Relaxed structures from a DFT study of AlMe2Cl adsorbed on bare InAs(110)

They can include metastable forms and reference structures, such as a clean host or a free molecule. Learned potentials proposed many of the starting structures, and made any amorphous part.

A slab (AlAs30C2ClH6In30), relaxed in r2SCAN+rVV10 with the first 24 atoms held:
70
Lattice="12.9027 0 0 0 12.1648 0 0 0 30" pbc="T T F"
As 2.15 1.718 5.001
As 6.451 1.719 5
As 10.752 1.718 5.001
As 2.151 7.801 5
As 6.451 7.801 5
As 10.752 7.801 5
In 0 0.429 5.724
In 4.301 0.43 5.723
In 8.601 0.43 5.723
In 0 6.512 5.723
In 4.301 6.512 5.723
In 8.602 6.512 5.723
In 2.15 3.001 7.326
In 6.451 3 7.326
In 10.753 3.001 7.326
In 2.151 9.083 7.326
In 6.451 9.083 7.326
In 10.752 9.083 7.326
As 0 4.536 7.421
As 4.301 4.535 7.42
As 8.602 4.535 7.42
As 0 10.617 7.421
As 4.301 10.618 7.421
As 8.602 10.618 7.421
As 6.456 1.522 9.542
As 2.144 1.549 9.569
As 10.766 1.546 9.568
In 4.292 6.095 9.556
In 8.602 6.096 9.554
In 12.901 6.072 9.574
As 2.139 7.634 9.564
As 6.447 7.64 9.564
As 10.756 7.634 9.566
In 0.007 12.143 9.576
In 4.287 12.16 9.562
In 8.622 12.159 9.562
In 6.44 3.072 11.686
As 0.003 4.54 11.73
As 4.29 4.568 11.683
As 8.608 4.57 11.695
As 0.014 10.585 11.715
As 4.292 10.591 11.69
As 8.598 10.595 11.694
In 2.162 3.016 11.796
In 10.744 3.021 11.786
In 2.164 9.019 11.845
In 6.443 9.048 11.832
In 10.758 9.058 11.823
In 4.143 0.366 13.394
In 8.704 0.382 13.389
In 12.887 0.409 13.386
In 0.034 6.507 13.453
In 8.609 6.476 13.506
In 4.368 6.335 13.623
As 6.417 1.577 13.901
As 2.096 1.743 14.148
As 10.765 1.744 14.137
As 6.467 7.818 14.14
As 2.203 7.751 14.163
As 10.775 7.79 14.15
H 8.393 4.248 14.662
Cl 4.53 4.452 15.529
C 7.982 4.365 15.673
Al 6.396 3.197 15.861
H 7.689 5.405 15.859
H 8.788 4.114 16.367
H 5.119 1.615 17.431
C 6.059 2.17 17.483
H 6.858 1.445 17.669
H 6.002 2.823 18.358

A slab (AlAs30C2ClH6In30), relaxed in r2SCAN+rVV10 with the first 24 atoms held:
70
Lattice="12.9027 0 0 0 12.1648 0 0 0 30" pbc="T T F"
As 2.15 1.718 5.001
As 6.451 1.719 5
As 10.752 1.718 5.001
As 2.151 7.801 5
As 6.451 7.801 5
As 10.752 7.801 5
In 0 0.429 5.724
In 4.301 0.43 5.723
In 8.601 0.43 5.723
In 0 6.512 5.723
In 4.301 6.512 5.723
In 8.602 6.512 5.723
In 2.15 3.001 7.326
In 6.451 3 7.326
In 10.753 3.001 7.326
In 2.151 9.083 7.326
In 6.451 9.083 7.326
In 10.752 9.083 7.326
As 0 4.536 7.421
As 4.301 4.535 7.42
As 8.602 4.535 7.42
As 0 10.617 7.421
As 4.301 10.618 7.421
As 8.602 10.618 7.421
As 10.748 1.523 9.542
As 2.157 1.549 9.569
As 6.439 1.545 9.568
In 0.01 6.096 9.556
In 4.303 6.072 9.573
In 8.602 6.095 9.555
As 2.163 7.634 9.564
As 6.448 7.633 9.566
As 10.757 7.64 9.564
In 4.294 12.143 9.577
In 0.015 12.16 9.562
In 8.584 12.158 9.562
In 10.766 3.073 11.685
As 4.3 4.54 11.729
As 0.013 4.57 11.683
As 8.597 4.569 11.698
As 0.01 10.591 11.691
As 4.289 10.586 11.715
As 8.607 10.595 11.695
In 2.14 3.017 11.796
In 6.461 3.021 11.786
In 2.139 9.021 11.845
In 10.762 9.048 11.831
In 6.447 9.057 11.823
In 0.158 0.367 13.393
In 4.318 0.409 13.386
In 8.502 0.382 13.389
In 4.269 6.507 13.453
In 8.597 6.476 13.509
In 12.84 6.337 13.623
As 10.789 1.579 13.9
As 2.206 1.743 14.148
As 6.44 1.744 14.137
As 10.739 7.818 14.14
As 2.101 7.753 14.163
As 6.43 7.79 14.15
H 8.805 4.244 14.681
Cl 12.685 4.452 15.529
C 9.234 4.368 15.684
Al 10.82 3.198 15.863
H 9.53 5.409 15.856
H 8.439 4.125 16.393
H 12.103 1.601 17.408
C 11.167 2.161 17.476
H 10.367 1.44 17.668
H 11.241 2.809 18.354

A slab (AlAs30C2ClH6In30), relaxed in r2SCAN+rVV10 with the first 24 atoms held:
70
Lattice="12.9027 0 0 0 12.1648 0 0 0 30" pbc="T T F"
As 2.15 1.718 5.001
As 6.451 1.719 5
As 10.752 1.718 5.001
As 2.151 7.801 5
As 6.451 7.801 5
As 10.752 7.801 5
In 0 0.429 5.724
In 4.301 0.43 5.723
In 8.601 0.43 5.723
In 0 6.512 5.723
In 4.301 6.512 5.723
In 8.602 6.512 5.723
In 2.15 3.001 7.326
In 6.451 3 7.326
In 10.753 3.001 7.326
In 2.151 9.083 7.326
In 6.451 9.083 7.326
In 10.752 9.083 7.326
As 0 4.536 7.421
As 4.301 4.535 7.42
As 8.602 4.535 7.42
As 0 10.617 7.421
As 4.301 10.618 7.421
As 8.602 10.618 7.421
As 6.447 1.522 9.542
As 2.138 1.546 9.568
As 10.759 1.549 9.569
In 0.002 6.072 9.574
In 4.301 6.096 9.554
In 8.612 6.095 9.555
As 2.146 7.634 9.566
As 6.456 7.64 9.564
As 10.764 7.634 9.564
In 12.896 12.143 9.576
In 4.282 12.159 9.562
In 8.617 12.16 9.562
In 6.464 3.073 11.686
As 12.901 4.54 11.73
As 4.296 4.57 11.696
As 8.614 4.569 11.683
As 4.305 10.595 11.695
As 8.611 10.591 11.69
As 12.889 10.586 11.715
In 2.159 3.022 11.787
In 10.742 3.017 11.796
In 6.46 9.048 11.831
In 10.739 9.021 11.845
In 2.145 9.059 11.823
In 0.017 0.409 13.386
In 4.201 0.383 13.39
In 8.76 0.367 13.394
In 4.295 6.477 13.506
In 12.87 6.508 13.453
In 8.539 6.336 13.623
As 6.487 1.578 13.902
As 2.139 1.744 14.137
As 10.807 1.743 14.148
As 6.438 7.818 14.14
As 2.129 7.79 14.15
As 10.702 7.754 14.163
H 4.526 4.258 14.664
Cl 8.381 4.454 15.53
C 4.93 4.366 15.679
Al 6.516 3.198 15.865
H 5.219 5.404 15.877
H 4.12 4.106 16.364
H 7.806 1.607 17.41
C 6.868 2.166 17.48
H 6.071 1.443 17.678
H 6.944 2.815 18.357

A slab (AlAs30C2ClH6In30), relaxed in r2SCAN+rVV10 with the first 24 atoms held:
70
Lattice="12.9027 0 0 0 12.1648 0 0 0 30" pbc="T T F"
As 2.15 1.718 5.001
As 6.451 1.719 5
As 10.752 1.718 5.001
As 2.151 7.801 5
As 6.451 7.801 5
As 10.752 7.801 5
In 0 0.429 5.724
In 4.301 0.43 5.723
In 8.601 0.43 5.723
In 0 6.512 5.723
In 4.301 6.512 5.723
In 8.602 6.512 5.723
In 2.15 3.001 7.326
In 6.451 3 7.326
In 10.753 3.001 7.326
In 2.151 9.083 7.326
In 6.451 9.083 7.326
In 10.752 9.083 7.326
As 0 4.536 7.421
As 4.301 4.535 7.42
As 8.602 4.535 7.42
As 0 10.617 7.421
As 4.301 10.618 7.421
As 8.602 10.618 7.421
As 6.457 1.524 9.545
As 10.765 1.546 9.568
As 2.144 1.551 9.57
In 4.292 6.093 9.557
In 8.599 6.096 9.552
In 12.898 6.072 9.574
As 2.138 7.631 9.562
As 6.445 7.641 9.564
As 10.754 7.634 9.566
In 0.007 12.145 9.575
In 4.286 12.162 9.56
In 8.621 12.158 9.563
In 6.441 3.073 11.69
As 0 4.539 11.73
As 4.29 4.569 11.687
As 8.608 4.577 11.695
As 0.012 10.585 11.711
As 4.287 10.586 11.682
As 8.594 10.596 11.696
In 2.161 3.017 11.799
In 10.739 3.023 11.786
In 2.16 9.017 11.841
In 6.439 9.047 11.833
In 10.756 9.061 11.822
In 4.131 0.356 13.388
In 8.693 0.381 13.395
In 12.88 0.406 13.385
In 0.037 6.507 13.452
In 8.617 6.491 13.508
In 4.365 6.336 13.628
As 6.4 1.569 13.904
As 2.09 1.738 14.148
As 10.759 1.742 14.134
As 6.465 7.821 14.142
As 2.202 7.756 14.162
As 10.783 7.798 14.152
H 7.821 4.544 14.535
Cl 4.473 4.442 15.537
C 7.869 4.356 15.617
H 8.839 3.9 15.827
Al 6.318 3.166 15.888
H 7.77 5.293 16.17
H 5.041 1.56 17.424
C 5.97 2.131 17.5
H 6.775 1.419 17.704
H 5.877 2.781 18.374

A slab (AlAs30C2ClH6In30), relaxed in r2SCAN+rVV10 with the first 24 atoms held:
70
Lattice="12.9027 0 0 0 12.1648 0 0 0 30" pbc="T T F"
As 2.15 1.718 5.001
As 6.451 1.719 5
As 10.752 1.718 5.001
As 2.151 7.801 5
As 6.451 7.801 5
As 10.752 7.801 5
In 0 0.429 5.724
In 4.301 0.43 5.723
In 8.601 0.43 5.723
In 0 6.512 5.723
In 4.301 6.512 5.723
In 8.602 6.512 5.723
In 2.15 3.001 7.326
In 6.451 3 7.326
In 10.753 3.001 7.326
In 2.151 9.083 7.326
In 6.451 9.083 7.326
In 10.752 9.083 7.326
As 0 4.536 7.421
As 4.301 4.535 7.42
As 8.602 4.535 7.42
As 0 10.617 7.421
As 4.301 10.618 7.421
As 8.602 10.618 7.421
As 10.753 1.528 9.546
As 2.157 1.544 9.565
As 6.446 1.544 9.566
In 0.004 6.098 9.553
In 4.301 6.071 9.572
In 8.598 6.096 9.553
As 2.16 7.634 9.565
As 6.443 7.633 9.565
As 10.752 7.641 9.566
In 4.301 12.147 9.574
In 0.011 12.156 9.566
In 8.591 12.156 9.567
In 10.753 3.057 11.709
As 4.302 4.535 11.724
As 0.01 4.564 11.685
As 8.595 4.565 11.686
As 0.003 10.594 11.701
As 4.302 10.597 11.716
As 8.601 10.593 11.701
In 2.142 3.011 11.79
In 6.462 3.01 11.79
In 2.151 9.049 11.828
In 6.452 9.048 11.827
In 10.753 9.049 11.835
In 0.111 0.375 13.409
In 4.302 0.419 13.394
In 8.494 0.374 13.408
In 4.301 6.503 13.442
In 0 6.431 13.532
In 8.606 6.433 13.532
As 10.754 1.587 13.934
As 2.178 1.743 14.141
As 6.427 1.742 14.142
As 10.754 7.794 14.141
As 2.151 7.785 14.157
As 6.452 7.784 14.156
H 8.788 4.21 14.618
H 12.737 4.196 14.611
C 9.097 4.31 15.668
C 12.415 4.322 15.654
Al 10.761 3.248 15.91
H 9.328 5.355 15.913
H 12.165 5.37 15.868
H 0.361 4.042 16.28
H 8.246 3.998 16.276
Cl 10.767 1.939 17.599
